Relaxed surfaces of Bi5Se5S2 (C2/m)

Miller indices refer to the conventional cell with roughly a = 13.8 Å, b = 4.3 Å, c = 12.4 Å, beta = 106.6°. A slab's termination, or an adsorbate's site, needn't be the most stable one. Unless it was free, the lattice is the bulk crystal's, which may come from another functional.

A (110) slab (15 Bi, 6 S and 15 Se atoms), relaxed in r2SCAN+rVV10 with the first 15 atoms held:
36
Lattice="7.0991 0 0 -3.3717 11.6696 0 0 0 26.3898" pbc="T T F"
Se 1.254 0.318 10.994
Bi -1.154 9.327 11.056
Se 1.153 3.814 11.282
Bi 2.349 6.313 11.889
S 4.554 2.12 12.203
Bi 2.446 11.299 12.375
S 3.709 8.809 12.547
Bi -1.185 4.616 12.861
Se 0.011 7.115 13.468
Bi 2.318 1.602 13.694
Se -0.09 10.611 13.756
Se 3.491 5.279 14.401
Se 3.7 11.617 15.046
Bi -2.436 8.956 15.108
Se -0.129 3.444 15.334
Se 2.429 3.971 7.323
Bi 3.459 6.717 7.822
S 6.004 2.424 8.163
Bi 3.563 11.388 8.546
S -2.272 9.013 8.723
Bi 0.244 4.688 8.765
Se 1.403 7.382 9.326
Bi 3.848 2.734 9.544
Se 1.207 11.083 9.77
Se 4.634 5.424 10.271
Bi 1.115 5.879 15.874
S 3.285 1.826 16.144
S 2.36 8.452 16.429
Bi 0.978 11.108 16.661
Bi 4.69 4.185 16.893
Se -1.277 6.744 17.506
Bi 0.699 0.932 17.644
Se -1.424 10.172 17.814
Se 2.331 5.129 18.436
Bi 3.477 7.548 18.588
Se 5.575 0.199 18.953

A (11-2) slab (20 Bi, 8 S and 20 Se atoms), relaxed in r2SCAN+rVV10 with the first 17 atoms held:
48
Lattice="7.0991 0 0 1.1639 13.6057 0 0 0 28.2454" pbc="T T F"
Bi 1.036 6.602 12.328
Se 4.546 13.012 12.338
Bi 4.536 4.232 12.443
Se 5.689 9.058 12.548
Bi 0.936 1.862 12.558
Bi 3.35 10.643 13.339
Se 2 4.502 13.962
S 5.799 2.334 14.065
Se 8.026 12.093 14.181
S 1.99 8.246 14.297
Se 5.79 6.078 14.4
Bi 5.603 13.543 15.022
Se 2.101 1.522 15.813
Bi 6.854 8.718 15.803
Bi 3.254 6.348 15.918
Bi 6.753 3.978 16.034
Se 4.407 11.174 16.024
Se 1.045 2.25 7.431
Se 3.196 7.464 7.523
S 4.757 4.128 7.583
Bi 1.109 8.986 8.271
Bi 2.028 0.068 8.8
Bi 2.561 4.506 8.809
Bi 5.748 2.138 8.852
Se 5.595 11 8.906
Se 6.847 6.89 9.159
Bi 4.601 8.443 9.756
S 0.202 0.133 10.613
Se 3.219 2.435 10.661
Se 1.937 9.577 10.843
Se 6.941 3.85 10.895
S 3.329 6.224 11.028
Bi 6.765 11.351 11.332
Bi 2.046 12.624 16.691
S 4.44 4.331 17.417
Se 0.786 6.637 17.453
Se 4.509 8.239 17.741
S 1.045 10.201 17.694
Se 5.385 0.049 17.916
Bi 2.707 2.13 18.449
Se 0.364 3.165 18.895
Bi 6.243 10.951 19.28
Bi 5.327 6.247 19.436
Se 3.184 13.012 19.471
Bi 1.978 8.073 19.605
Bi 7.803 13.503 20.289
S 3.106 6.046 20.714
Se 6.662 8.471 20.864

A (51-1) slab (25 Bi, 10 S and 25 Se atoms), relaxed in r2SCAN+rVV10 with the first 24 atoms held:
60
Lattice="12.6328 0 0 -5.4962 11.6421 0 0 0 26.7458" pbc="T T F"
Bi 3.656 5.133 11.157
Se 6.467 0.664 11.338
Se 6.41 4.171 11.459
S -1.185 9.252 11.741
Bi 9.226 2.164 11.795
Bi 1.512 9.615 12.031
S -0.71 2.527 12.085
Se 4.328 7.609 12.366
Se 4.271 11.116 12.488
Bi 7.082 6.646 12.669
Bi 0 0 13.054
Se -2.748 5.821 13.054
Bi 0.054 4.996 13.44
Se 2.866 0.527 13.621
Se 2.809 4.034 13.742
S 7.847 9.115 14.023
Bi 5.624 2.027 14.077
Bi -2.089 9.478 14.313
S 8.321 2.39 14.368
Se 0.726 7.472 14.649
Se 0.67 10.979 14.77
Bi 3.481 6.509 14.951
Se 6.283 5.684 15.336
Bi 3.535 11.505 15.336
Bi 3.986 3.469 7.6
S 6.404 2.785 7.777
Se -1.097 10.894 8.091
Bi 6.927 0.044 8.508
Se 4.385 5.996 8.458
Bi 7.236 5.127 9.02
Se 10.039 0.889 9.055
Se 9.931 4.25 9.354
S 2.379 9.301 9.458
Bi -0.129 2.078 9.573
Bi 4.899 9.871 9.613
S 2.896 2.687 9.801
Se -4.748 11.207 10.215
Se 7.893 7.705 10.254
Bi 3.593 0.055 10.528
Bi -1.99 6.642 10.494
Se 0.873 6.153 11.018
Bi 9.237 4.654 15.772
Se 11.867 0.38 15.937
Se -0.767 3.849 16.121
S 4.283 8.967 16.087
Bi 2.12 1.579 16.156
S 4.688 2.287 16.641
Bi 7.12 9.449 16.575
Se -2.813 7.296 16.931
Bi 0.003 6.446 17.099
Se -2.95 10.699 17.096
Bi 0.135 11.395 17.685
Bi 5.524 4.882 17.823
Se 2.829 5.967 17.838
Se 8.298 0.164 18.113
Se 8.306 3.899 18.395
S 0.584 8.829 18.474
Bi 3.163 8.85 18.452
Se 6.326 7.313 19.076
Bi 8.811 6.374 19.293

A (31-5) slab (30 Bi, 12 S and 30 Se atoms), relaxed in r2SCAN+rVV10 with the first 26 atoms held:
72
Lattice="9.3163 0 0 1.413 17.4926 0 0 0 26.5747" pbc="T T F"
Se 3.358 9.461 11.105
Se 7.897 14.983 11.35
Se 6.365 4.868 11.716
Bi 1.34 14.112 11.836
S 8.879 7.909 11.871
Bi 0.713 1.312 12.093
Bi 3.456 4.635 12.257
Se 4.163 13.381 12.257
Bi 6.199 7.957 12.422
S 7.349 1.36 12.644
Bi 6.986 12.65 12.679
Se 0.547 4.402 12.799
Se 9.744 11.779 13.165
Se 4.967 17.301 13.409
Se 3.435 7.185 13.776
S 5.949 10.226 13.931
Bi 7.726 16.43 13.896
Bi 7.099 3.63 14.153
Bi 9.842 6.952 14.317
Se 10.549 15.698 14.317
Bi 3.269 10.275 14.482
S 4.419 3.678 14.704
Bi 4.056 14.967 14.739
Se 6.934 6.719 14.859
Se 6.814 14.096 15.225
Se 0.624 2.126 15.469
Se 4.366 10.428 7.258
Se 2.841 0.244 7.574
Bi 7.019 9.423 7.752
S 5.455 3.597 7.873
S 5.282 14.224 8.294
Bi 3.066 3.023 8.38
Se 9.771 8.257 8.403
Bi 1.59 17.381 8.355
Bi 7.751 13.355 8.511
Se 7.782 17.292 8.538
Bi 3.461 8.12 8.702
Se 6.141 7.286 9.091
Se 1.507 12.704 9.239
Se 9.295 2.424 9.564
Bi 4.157 11.991 9.604
S 2.578 5.642 9.847
Bi 5.466 16.44 9.756
Bi 6.384 2.259 9.943
Se 7.144 11.081 9.954
Bi 9.286 5.951 10.146
Bi 9.979 10.263 10.613
S 2.386 16.532 10.604
Se 3.537 2.014 10.875
Se 9.761 9.573 15.7
Bi 3.319 1.324 15.962
S 3.009 12.547 15.97
Bi 4.013 5.636 16.429
Se 6.154 0.505 16.62
Bi 6.914 9.328 16.632
S 1.404 5.945 16.727
Bi 9.246 12.64 16.819
Se 4.004 9.163 17.011
Bi 10.555 17.089 16.971
Se 3.888 16.376 17.336
Se 7.158 4.301 17.484
Bi 0.521 3.467 17.872
Se 6.929 11.788 18.037
Bi 6.961 15.725 18.064
Se 3.528 3.33 18.171
Bi 0.916 8.564 18.195
Bi 3.806 11.698 18.22
S 9.43 14.855 18.281
S 7.844 7.99 18.701
Bi 6.28 2.164 18.823
Se 1.141 11.343 19.001
Se 8.932 1.159 19.317
